Relaxed structures from a DFT study of interstitial O near the interface of amorphous Al2O3 on amorphous InGa3Zn2O8

They can include metastable forms and reference structures, such as a clean host or a free molecule. Learned potentials proposed many of the starting structures, and made any amorphous part.

A periodic cell (Al52Ga30In10O159Zn20, charge -1, net moment 1 μB), relaxed in r2SCAN:
271
Lattice="11 0 0 0 11 0 0 0 25.3497" pbc="T T T"
Al 6.665 8.319 0.007
O 5.351 6.946 0.239
O 0.298 9.898 0.23
Ga 8.353 3.911 0.261
In 2.446 3.856 0.464
Zn 7.598 0.345 0.735
Zn 3.6 0.676 0.689
Ga 9.593 9.112 0.862
Ga 5.442 5.11 0.97
Ga 3.327 7.246 1.018
O 5.759 3.164 1.219
O 1.452 7.708 1.2
O 3.588 5.377 1.297
O 8.91 5.438 1.253
In 10.926 6.178 1.282
O 8.943 2.765 1.597
O 0.312 0.94 1.741
O 2.949 2.255 1.688
Zn 10.891 2.814 1.72
O 3.254 10.087 1.679
O 6.521 8.415 1.788
Zn 1.412 9.714 1.883
O 8.983 10.5 2.112
O 6.332 0.354 2.216
O 0.738 4.417 2.321
O 9.815 7.822 2.32
Ga 6.039 2.071 2.64
O 6.026 5.606 2.706
O 3.943 7.776 2.708
Zn 8.287 6.405 2.905
Ga 10.246 0.331 3.169
Zn 8.734 3.623 3.271
Ga 5.763 7.44 3.31
Ga 3.852 9.798 3.374
In 7.328 9.758 3.351
Ga 2.84 2.01 3.48
O 0.372 9.822 3.585
O 4.641 2.606 3.847
O 0.948 6.692 3.822
Zn 4.795 4.69 3.861
Ga 10.713 8.055 3.948
O 7.246 2.5 3.978
O 2.933 0.324 4.102
Ga 1.237 4.788 4.061
O 7.483 7.737 4.073
O 9.983 1.852 4.237
O 8.876 5.136 4.337
Zn 2.848 7.083 4.255
O 5.415 9.63 4.321
O 1.699 2.884 4.587
O 3.069 5.126 4.642
O 8.649 10.66 4.864
O 2.892 8.895 4.975
O 4.918 7.155 5.085
Zn 1.619 10.366 5.08
Ga 8.295 1.49 5.179
Ga 5.535 2.515 5.514
O 5.927 4.33 5.582
O 10.203 8.041 5.694
Zn 10.71 2.894 5.828
O 0.536 4.691 5.828
Ga 4.549 8.818 5.917
O 6.638 1.153 6.089
In 7.847 5.031 6.164
Zn 4.824 5.867 6.427
O 8.765 2.844 6.478
In 2.466 3.866 6.489
Zn 10.777 6.307 6.601
In 9.079 9.546 6.629
O 4.093 2.464 6.709
O 0.589 10.342 6.659
O 4.509 10.419 6.941
O 7.08 9.173 7.228
Ga 6.28 10.812 7.325
O 0.975 2.469 7.43
O 9.191 5.771 7.491
O 1.325 7.053 7.521
Zn 1.557 0.611 7.699
O 6.332 6.021 7.655
Ga 0.838 8.766 7.699
O 3.654 5.082 7.755
O 4.208 8.033 7.774
O 8.862 0.259 8.027
Ga 4.452 1.93 8.423
In 8.044 2.207 8.441
O 10.108 8.905 8.465
Ga 3.85 9.772 8.636
O 6.121 1.149 8.67
Zn 2.882 6.705 8.699
In 6.177 7.835 8.768
O 3.155 0.742 8.862
Ga 5.45 4.83 8.929
O 2.019 9.525 8.865
O 7.124 3.981 9.076
Ga 0.375 2.73 9.187
Zn 8.772 5.114 9.234
O 9.657 3.225 9.519
O 5.453 9.697 9.63
O 0.242 0.88 9.71
O 4.51 3.287 9.659
Ga 9.601 10.902 9.72
O 1.609 3.951 9.827
Ga 9.517 7.91 9.89
O 4.869 6.297 9.961
O 7.783 7.354 9.985
Zn 1.891 0.021 10.312
O 10.056 6.229 10.368
Zn 6.303 0.238 10.526
O 8.22 0.986 10.529
O 2.119 6.91 10.634
Ga 3.087 3.345 10.809
O 9.816 9.472 10.978
In 0.738 5.391 11.18
O 2.975 9.809 11.302
O 2.456 1.744 11.492
In 9.156 2.58 11.641
Zn 7.863 6.313 11.713
Ga 4.444 6.365 11.754
Ga 2.199 8.291 11.883
O 5.33 1.022 12.037
O 3.546 4.667 12.037
O 10.991 3.529 12.056
O 8.207 4.455 12.125
O 6.093 6.889 12.415
Zn 3.666 0.186 12.473
O 10.293 1.053 12.807
Ga 1.068 1.55 12.758
Ga 9.864 9.119 12.828
O 3.512 7.484 12.965
O 8.523 7.834 12.97
O 0.643 8.341 12.995
O 0.662 5.651 13.292
Ga 6.191 1.862 13.387
O 1.976 0.067 13.485
Ga 6.76 8.236 13.528
O 8.037 2.109 13.606
O 5.995 3.673 13.674
Al 0.149 4.062 13.818
Zn 4.113 4.134 13.763
Al 7.838 4.093 13.815
O 6.594 10.033 13.774
O 1.372 2.792 14.032
Al 0.726 7.073 14.27
O 9.725 10.025 14.431
Ga 9.462 0.946 14.567
O 9.544 4.029 14.59
O 7.514 5.611 14.786
Al 3.769 7.513 14.794
O 4.223 5.714 15.01
O 5.537 1.365 15.109
O 5.787 7.623 15.088
O 3.403 9.311 15.088
Al 2.041 10.488 15.119
O 2.121 6.829 15.266
O 10.366 7.292 15.336
Al 6.505 10.85 15.304
O 3.325 3.442 15.511
Al 5.898 5.799 15.618
Al 8.802 6.502 15.715
Al 1.515 2.52 15.809
O 8.095 0.384 15.908
O 10.575 1.916 15.878
O 0.856 4.307 15.882
Al 2.559 5.15 15.859
Al 9.986 9.008 15.94
O 2.342 0.961 16.04
O 0.719 9.676 16.029
O 8.3 8.224 16.082
Al 4.837 2.708 16.156
Al 9.873 3.585 16.378
O 5.866 4.137 16.479
O 5.781 9.819 16.513
Al 6.629 8.225 16.733
Al 4.114 9.37 16.726
O 9.053 5.202 16.929
O 8.17 2.891 16.959
O 4.127 7.663 17.034
O 6.741 6.386 17.176
Al 7.384 4.441 17.368
Al 8.064 1.227 17.47
O 2.666 5.322 17.609
O 4.404 1.967 17.658
O 2.979 10.213 17.656
O 1.643 2.587 17.765
Al 1.218 9.646 17.76
Al 2.778 1.044 17.91
O 10.278 9.144 18.1
O 10.419 3.491 18.2
Al 2.952 6.996 18.16
O 1.49 7.979 18.218
O 6.634 0.647 18.328
Al 1.288 4.356 18.346
O 9.46 0.834 18.487
Al 0.025 1.824 18.539
O 6.941 8.564 18.457
O 1.007 0.236 18.576
O 0.217 5.754 18.591
Al 7.338 6.858 18.933
Al 9.559 5.085 18.96
Al 10.849 7.463 18.952
O 7.604 4.809 19.091
O 9.088 6.895 19.079
Al 5.231 1.601 19.215
Al 6.477 10.095 19.369
Al 9.546 10.263 19.352
O 3.487 0.972 19.669
O 4.843 9.368 19.695
O 3.526 6.835 19.804
O 1.977 4.26 20.076
O 6.043 6.47 20.091
O 0.578 1.919 20.249
O 6.043 2.953 20.153
O 8.045 10.088 20.238
Al 1.109 0.165 20.473
O 5.795 0.498 20.612
Al 6.232 4.739 20.564
O 2.239 9.754 20.604
O 9.863 4.737 20.687
O 0.29 7.532 20.669
Al 5.002 7.854 20.686
Al 3.907 10.524 20.686
Al 3.007 5.522 20.838
O 10.554 10.347 20.76
Al 1.382 3.058 21.267
O 4.449 4.662 21.429
Al 6.644 1.838 21.512
Al 0.097 5.886 21.553
Al 1.843 8.167 21.556
O 6.348 8.56 21.687
O 1.861 6.26 21.948
Al 7.693 9.581 21.916
O 8.323 2.387 21.994
O 3.708 8.164 21.961
O 7.258 4.947 22.078
Al 8.947 4.268 22.177
O 1.127 0.418 22.263
O 2.773 2.486 22.273
O 0.47 3.999 22.413
O 4.028 10.944 22.497
Al 10.726 10.191 22.583
Al 4.202 3.447 22.706
O 9.201 9.065 22.686
O 7.17 0.137 22.823
O 9.803 6.091 22.757
O 5.687 2.504 22.854
Al 2.59 0.845 23.05
O 0.915 8.847 23.029
Al 8.521 1.359 23.464
Al 6.689 5.806 23.55
O 5.039 6.334 23.453
Al 9.26 7.515 23.588
Al 4.316 7.933 23.593
Al 5.472 10.799 23.574
O 10.048 0.506 23.839
O 9.31 3.833 23.973
Al 0.073 3.983 24.095
O 7.625 7.16 24.19
O 5.465 9.168 24.248
O 4.098 3.548 24.465
O 2.91 7.967 24.648
O 2.16 0.595 24.697
Al 5.773 2.613 24.77
O 6.687 4.539 24.84
Al 1.108 8.37 24.773
O 5.154 0.902 24.902
O 7.579 1.928 24.854
O 0.944 5.183 25.021
O 10.34 7.69 24.983
O 0.542 2.605 25.096
Al 0.445 0.753 25.221
O 8.026 9.542 25.294

A periodic cell (Al52Ga30In10O159Zn20, charge -1, net moment 1 μB), relaxed in r2SCAN:
271
Lattice="11 0 0 0 11 0 0 0 25.3497" pbc="T T T"
O 5.622 9.872 0.049
O 8.054 9.292 0.128
Ga 8.376 3.935 0.237
O 0.304 9.9 0.287
In 2.522 3.939 0.429
Zn 7.304 0.114 0.578
O 5.553 7.153 0.577
Zn 3.56 0.732 0.7
Ga 5.518 5.24 0.943
Ga 9.657 9.088 0.948
Ga 3.513 7.365 0.971
O 8.958 5.503 1.137
O 5.745 3.243 1.212
O 3.664 5.487 1.248
In 0.007 6.209 1.228
O 1.58 7.746 1.17
O 8.972 2.871 1.63
O 2.922 2.34 1.703
Zn 10.93 2.885 1.692
O 0.321 0.997 1.755
O 3.247 10.213 1.808
Zn 1.444 9.688 1.906
O 6.264 0.394 2.216
O 8.99 10.497 2.183
O 9.916 7.784 2.342
O 0.741 4.498 2.356
Ga 6.08 2.146 2.599
Zn 8.31 6.435 2.737
O 6.022 5.558 2.779
O 3.982 7.885 2.756
O 7.258 8.032 3.043
Ga 10.277 0.382 3.152
Zn 8.698 3.734 3.28
Ga 5.64 7.319 3.356
Ga 2.833 2.04 3.48
Ga 3.882 9.931 3.48
In 7.305 10.042 3.467
O 0.396 9.848 3.62
O 4.662 2.582 3.848
Zn 4.767 4.609 3.854
O 0.981 6.754 3.903
O 7.288 2.498 3.959
Ga 10.727 8.091 3.981
Ga 1.273 4.851 4.088
O 2.919 0.406 4.234
O 10.02 1.858 4.291
O 8.718 5.293 4.314
Zn 2.831 7.173 4.266
O 5.449 9.789 4.426
O 1.76 2.984 4.598
O 3.125 5.247 4.676
O 2.971 8.936 5.036
O 8.638 10.704 4.969
Zn 1.615 10.367 5.133
Ga 8.322 1.553 5.216
O 5.181 7.245 5.176
Ga 5.498 2.494 5.544
O 5.905 4.304 5.603
O 10.037 8.016 5.654
Zn 10.726 2.919 5.849
O 0.525 4.723 5.838
Ga 4.624 8.868 5.988
O 6.659 1.197 6.132
In 7.811 5.016 6.217
Zn 4.794 5.862 6.398
O 8.773 2.893 6.506
In 2.446 3.878 6.534
Zn 10.747 6.343 6.609
O 4.067 2.467 6.736
In 9.132 9.594 6.708
O 0.556 10.303 6.696
O 4.544 10.462 7.009
O 7.096 9.186 7.233
O 0.963 2.465 7.445
Ga 6.322 10.839 7.372
O 9.184 5.764 7.505
O 1.339 7.059 7.496
O 6.302 6.029 7.654
Zn 1.514 0.593 7.763
O 3.64 5.107 7.753
O 4.213 8.062 7.798
Ga 0.859 8.753 7.774
O 8.864 0.274 8.092
Ga 4.451 1.932 8.445
In 8.042 2.234 8.482
O 10.121 8.861 8.488
O 6.129 1.172 8.711
Zn 2.889 6.715 8.725
Ga 3.868 9.798 8.688
In 6.18 7.836 8.786
O 3.151 0.755 8.893
Ga 5.437 4.845 8.94
O 2.03 9.554 8.896
O 7.12 4.01 9.072
Ga 0.37 2.743 9.212
Zn 8.771 5.141 9.268
O 9.654 3.236 9.541
O 0.252 0.883 9.718
O 4.499 3.304 9.665
O 5.483 9.704 9.658
O 1.614 3.957 9.833
Ga 9.591 10.946 9.801
Ga 9.512 7.911 9.931
O 4.849 6.309 9.969
O 7.787 7.32 9.983
Zn 1.917 0.051 10.366
O 10.072 6.236 10.384
Zn 6.303 0.247 10.571
O 8.209 1.016 10.573
O 2.113 6.925 10.639
Ga 3.082 3.341 10.83
O 9.795 9.482 10.998
In 0.746 5.392 11.209
O 3.001 9.801 11.312
O 2.452 1.738 11.509
In 9.166 2.599 11.683
Zn 7.845 6.312 11.742
Ga 4.427 6.372 11.774
Ga 2.2 8.297 11.908
O 3.534 4.67 12.047
O 5.312 1.023 12.059
O 10.995 3.54 12.075
O 8.193 4.457 12.128
O 6.079 6.904 12.41
Zn 3.679 0.152 12.531
O 10.289 1.035 12.805
Ga 1.066 1.519 12.78
Ga 9.853 9.116 12.852
O 3.499 7.484 12.991
O 8.506 7.839 12.967
O 0.63 8.338 12.997
O 0.665 5.653 13.306
Ga 6.189 1.848 13.41
O 1.971 0.031 13.495
Ga 6.744 8.238 13.546
O 8.034 2.096 13.616
O 5.995 3.663 13.663
Zn 4.119 4.118 13.768
Al 7.826 4.091 13.82
O 6.577 10.037 13.777
Al 0.166 4.062 13.862
O 1.386 2.772 14.022
Al 0.718 7.075 14.284
O 9.702 10.02 14.445
Ga 9.441 0.934 14.582
O 9.528 4.014 14.582
O 7.501 5.609 14.778
Al 3.767 7.518 14.843
O 4.213 5.704 15.002
O 5.525 1.352 15.12
O 5.787 7.612 15.095
O 3.418 9.319 15.104
Al 2.046 10.473 15.146
O 2.11 6.827 15.28
O 10.349 7.285 15.338
Al 6.489 10.834 15.322
O 3.323 3.427 15.506
Al 5.887 5.791 15.623
Al 8.787 6.489 15.722
Al 1.506 2.508 15.802
O 0.844 4.299 15.812
Al 2.546 5.128 15.826
O 8.076 0.367 15.926
O 10.565 1.908 15.856
O 2.335 0.962 16.033
Al 9.97 9.003 15.96
O 0.7 9.666 16.026
O 8.294 8.213 16.089
Al 4.818 2.688 16.175
Al 9.828 3.549 16.372
O 5.85 4.122 16.473
O 5.778 9.791 16.522
Al 6.639 8.217 16.757
Al 4.115 9.365 16.773
O 9.032 5.173 16.916
O 8.142 2.855 16.959
O 4.081 7.637 16.982
O 6.734 6.37 17.174
Al 7.368 4.411 17.364
Al 8.016 1.191 17.509
O 2.624 5.285 17.571
O 2.925 10.207 17.625
O 4.393 1.928 17.668
O 1.623 2.581 17.747
Al 1.184 9.641 17.762
Al 2.757 1.031 17.918
Al 2.885 6.965 18.083
O 10.251 9.143 18.102
O 10.407 3.48 18.179
O 1.447 7.966 18.199
Al 1.262 4.335 18.344
O 6.615 0.576 18.378
O 9.461 0.843 18.469
Al 0.013 1.817 18.537
O 6.944 8.524 18.484
O 0.982 0.232 18.573
O 0.199 5.739 18.576
Al 7.329 6.818 18.947
Al 10.82 7.445 18.95
Al 9.547 5.057 18.959
O 7.604 4.768 19.079
O 9.076 6.862 19.081
Al 5.23 1.514 19.219
Al 9.559 10.294 19.36
O 4.718 9.366 19.537
Al 6.461 9.961 19.536
O 3.444 0.947 19.682
O 3.508 6.778 19.692
O 6.002 6.395 20.046
O 6.076 2.86 20.13
O 1.94 4.238 20.058
O 0.568 1.915 20.244
O 8.092 10.223 20.273
Al 1.121 0.173 20.479
Al 6.208 4.659 20.52
Al 4.933 7.814 20.477
O 2.205 9.744 20.594
O 5.718 0.424 20.662
O 9.868 4.694 20.682
O 0.271 7.498 20.664
Al 3.893 10.484 20.701
Al 3.006 5.494 20.769
O 10.578 10.33 20.766
O 6.405 8.68 21.202
Al 1.405 3.024 21.268
O 4.422 4.571 21.28
Al 6.612 1.774 21.54
Al 1.808 8.161 21.506
Al 0.116 5.83 21.551
O 3.69 8.124 21.794
O 1.887 6.244 21.909
Al 7.677 9.612 21.91
O 8.32 2.313 22.002
O 7.287 4.882 21.999
Al 8.936 4.155 22.131
O 1.126 0.442 22.275
O 2.791 2.477 22.293
O 0.493 3.978 22.402
O 3.986 10.864 22.544
Al 10.727 10.202 22.584
Al 4.206 3.492 22.671
O 9.176 9.066 22.709
O 5.725 2.615 22.828
O 9.877 6.057 22.789
O 7.121 0.113 22.889
O 0.927 8.851 23.022
Al 2.603 0.838 23.084
O 5.05 6.207 23.295
Al 6.678 5.746 23.435
Al 4.271 7.723 23.374
Al 8.485 1.335 23.508
Al 9.312 7.489 23.583
O 5.655 8.885 23.575
Al 5.371 10.721 23.747
O 10.024 0.481 23.875
O 9.307 3.766 23.946
O 7.635 7.106 24.037
Al 0.075 3.98 24.075
O 4.105 3.69 24.422
O 3.02 8.009 24.584
O 2.114 0.559 24.721
Al 5.749 2.707 24.735
O 4.909 1.132 24.754
O 6.714 4.563 24.823
Al 1.17 8.399 24.76
O 7.514 1.864 24.902
O 0.977 5.174 24.996
O 10.414 7.685 24.979
O 0.531 2.614 25.097
Al 6.627 8.304 25.057
Al 0.416 0.766 25.234

A periodic cell (Al52Ga30In10O159Zn20), relaxed in r2SCAN:
271
Lattice="11 0 0 0 11 0 0 0 25.3497" pbc="T T T"
O 8.017 9.545 0.028
Ga 8.347 3.893 0.235
O 0.291 9.901 0.244
In 2.456 3.848 0.431
O 5.454 7.078 0.491
Zn 3.591 0.657 0.674
Zn 7.652 0.4 0.769
Ga 9.614 9.105 0.89
Ga 5.464 5.064 1.004
Ga 3.299 7.274 1.039
O 5.759 3.128 1.219
O 3.624 5.409 1.183
O 8.917 5.425 1.217
O 1.446 7.718 1.201
In 10.933 6.169 1.258
O 6.317 7.881 1.429
O 8.935 2.763 1.597
O 0.311 0.95 1.744
O 2.963 2.255 1.681
Zn 10.884 2.831 1.707
O 3.261 10.07 1.693
Zn 1.405 9.742 1.889
O 6.313 0.312 2.204
O 8.966 10.507 2.16
O 0.749 4.424 2.316
O 9.825 7.802 2.303
Ga 6.018 2.042 2.649
O 5.98 5.556 2.767
Zn 8.273 6.394 2.824
O 3.924 7.765 2.753
Ga 10.259 0.354 3.183
Zn 8.701 3.634 3.271
Ga 5.674 7.372 3.392
Ga 3.804 9.8 3.412
Ga 2.812 1.996 3.469
In 7.306 9.942 3.512
O 0.36 9.819 3.591
O 7.414 7.888 3.722
O 0.933 6.69 3.833
O 4.63 2.547 3.865
Zn 4.78 4.612 3.917
Ga 10.691 8.05 3.944
O 7.255 2.453 3.955
O 2.869 0.313 4.107
Ga 1.232 4.781 4.066
O 9.983 1.871 4.255
O 8.755 5.174 4.321
Zn 2.8 7.085 4.318
O 5.383 9.634 4.328
O 1.707 2.898 4.583
O 3.067 5.145 4.658
O 8.685 10.69 4.934
O 2.892 8.891 5.012
Zn 1.583 10.349 5.117
Ga 8.294 1.517 5.217
O 4.98 7.164 5.16
Ga 5.487 2.453 5.558
O 5.906 4.265 5.617
O 10.098 8.006 5.654
O 0.509 4.684 5.822
Zn 10.704 2.884 5.856
Ga 4.541 8.818 5.975
O 6.621 1.104 6.073
In 7.827 4.98 6.211
Zn 4.803 5.822 6.449
O 8.748 2.842 6.511
In 2.432 3.856 6.518
Zn 10.755 6.317 6.597
O 4.046 2.437 6.73
In 9.121 9.558 6.693
O 0.541 10.304 6.681
O 4.514 10.423 6.966
O 7.089 9.159 7.206
O 0.956 2.448 7.442
Ga 6.288 10.796 7.379
O 9.197 5.73 7.499
O 1.353 7.042 7.461
O 6.32 6.003 7.66
Ga 0.852 8.734 7.737
Zn 1.506 0.572 7.764
O 3.624 5.069 7.766
O 4.199 8.039 7.807
O 8.86 0.244 8.089
Ga 4.441 1.931 8.447
In 8.049 2.21 8.499
O 10.122 8.829 8.464
O 6.125 1.173 8.674
Zn 2.875 6.689 8.715
Ga 3.849 9.786 8.674
In 6.183 7.827 8.771
O 3.156 0.737 8.888
O 2.009 9.553 8.869
Ga 5.465 4.827 8.967
O 7.138 3.993 9.099
Ga 0.38 2.738 9.21
Zn 8.784 5.127 9.266
O 9.664 3.228 9.543
O 5.496 9.723 9.6
O 0.252 0.88 9.721
O 4.514 3.292 9.673
O 1.617 3.96 9.828
Ga 9.593 10.939 9.795
Ga 9.514 7.909 9.922
O 4.869 6.3 9.97
O 7.784 7.337 9.982
Zn 1.91 0.045 10.359
O 10.059 6.231 10.394
Zn 6.301 0.253 10.552
O 8.209 1.019 10.564
O 2.099 6.928 10.615
Ga 3.087 3.353 10.824
O 9.81 9.481 10.987
In 0.746 5.395 11.2
O 3.013 9.801 11.287
O 2.457 1.75 11.498
In 9.166 2.606 11.678
Zn 7.869 6.32 11.734
Ga 4.458 6.368 11.772
Ga 2.206 8.296 11.88
O 5.324 1.032 12.045
O 3.543 4.679 12.042
O 0.009 3.537 12.074
O 8.207 4.465 12.133
O 6.101 6.905 12.416
Zn 3.679 0.173 12.499
O 10.294 1.051 12.804
Ga 1.068 1.554 12.765
Ga 9.872 9.126 12.846
O 3.511 7.487 12.963
O 8.527 7.847 12.968
O 0.649 8.35 12.99
O 0.675 5.663 13.3
Ga 6.194 1.871 13.393
O 1.975 0.056 13.472
Ga 6.766 8.249 13.536
O 8.04 2.118 13.615
O 5.995 3.682 13.667
Zn 4.112 4.132 13.768
Al 7.837 4.102 13.823
O 6.592 10.045 13.768
Al 0.172 4.076 13.852
O 1.389 2.789 14.032
Al 0.733 7.087 14.275
O 9.729 10.032 14.443
Ga 9.462 0.949 14.574
O 9.546 4.037 14.589
O 7.514 5.62 14.786
Al 3.773 7.522 14.799
O 4.223 5.72 15.002
O 5.535 1.371 15.108
O 5.788 7.629 15.086
O 3.414 9.322 15.08
Al 2.044 10.489 15.114
O 2.126 6.843 15.272
O 10.367 7.299 15.335
Al 6.503 10.855 15.303
O 3.328 3.448 15.513
Al 5.896 5.805 15.616
Al 8.804 6.507 15.713
Al 1.526 2.526 15.807
O 0.86 4.317 15.848
O 8.092 0.389 15.906
O 10.576 1.922 15.874
Al 2.563 5.159 15.851
O 2.345 0.963 16.031
Al 9.989 9.012 15.955
O 0.728 9.672 16.023
O 8.3 8.227 16.079
Al 4.837 2.712 16.157
Al 9.861 3.584 16.373
O 5.864 4.142 16.473
O 5.785 9.822 16.512
Al 6.631 8.227 16.732
Al 4.118 9.377 16.724
O 9.051 5.206 16.928
O 8.164 2.896 16.953
O 4.123 7.667 17.022
O 6.738 6.388 17.175
Al 7.379 4.447 17.362
Al 8.054 1.233 17.467
O 2.66 5.324 17.601
O 4.401 1.969 17.657
O 2.98 10.217 17.651
O 1.644 2.594 17.754
Al 1.226 9.648 17.752
Al 2.779 1.047 17.902
O 10.274 9.144 18.079
O 10.421 3.497 18.184
Al 2.951 6.997 18.15
O 1.489 7.982 18.222
O 6.626 0.645 18.323
Al 1.286 4.359 18.341
O 9.458 0.842 18.473
Al 0.023 1.828 18.518
O 6.939 8.562 18.457
O 0.999 0.238 18.562
O 0.216 5.757 18.583
Al 9.557 5.087 18.945
Al 7.338 6.858 18.93
Al 10.847 7.464 18.943
O 7.603 4.81 19.085
O 9.088 6.897 19.077
Al 5.229 1.592 19.209
Al 9.549 10.27 19.328
Al 6.47 10.091 19.362
O 3.485 0.969 19.665
O 4.83 9.37 19.67
O 3.537 6.828 19.789
O 6.056 2.943 20.134
O 1.968 4.265 20.07
O 6.048 6.468 20.093
O 0.572 1.92 20.233
O 8.052 10.101 20.213
Al 1.095 0.171 20.457
Al 6.232 4.732 20.542
O 5.801 0.492 20.614
O 2.212 9.759 20.584
O 9.869 4.724 20.669
O 0.285 7.524 20.665
Al 5 7.854 20.663
O 10.544 10.344 20.749
Al 3.884 10.507 20.669
Al 3.023 5.514 20.825
Al 1.385 3.051 21.249
O 4.451 4.622 21.39
Al 6.653 1.843 21.485
Al 0.12 5.859 21.523
Al 1.832 8.167 21.53
O 6.349 8.587 21.647
O 1.876 6.26 21.933
O 3.687 8.202 21.919
Al 7.703 9.589 21.877
O 8.332 2.372 21.98
O 7.261 4.915 22.061
Al 8.953 4.25 22.152
O 1.109 0.422 22.255
O 2.767 2.48 22.264
O 0.475 3.986 22.401
O 4.008 10.948 22.479
Al 10.725 10.193 22.568
Al 4.207 3.43 22.681
O 9.845 6.059 22.748
O 9.198 9.069 22.685
O 7.186 0.12 22.831
O 5.694 2.48 22.846
Al 2.575 0.845 23.037
O 0.911 8.845 23.026
O 5.046 6.359 23.444
Al 8.518 1.355 23.451
Al 6.642 5.789 23.496
Al 9.313 7.497 23.537
Al 4.291 7.901 23.527
Al 5.463 10.81 23.524
O 10.04 0.501 23.852
O 9.307 3.816 23.958
Al 0.07 3.988 24.077
O 7.65 7.145 24.087
O 5.459 9.159 24.173
O 4.098 3.5 24.45
O 2.149 0.587 24.691
O 2.932 7.981 24.658
Al 5.752 2.579 24.758
Al 1.115 8.378 24.765
O 5.157 0.867 24.897
O 7.576 1.933 24.851
O 6.671 4.574 24.864
O 0.951 5.181 25.008
O 10.338 7.696 24.973
O 0.539 2.611 25.094
Al 6.757 8.351 25.078
Al 0.435 0.76 25.21
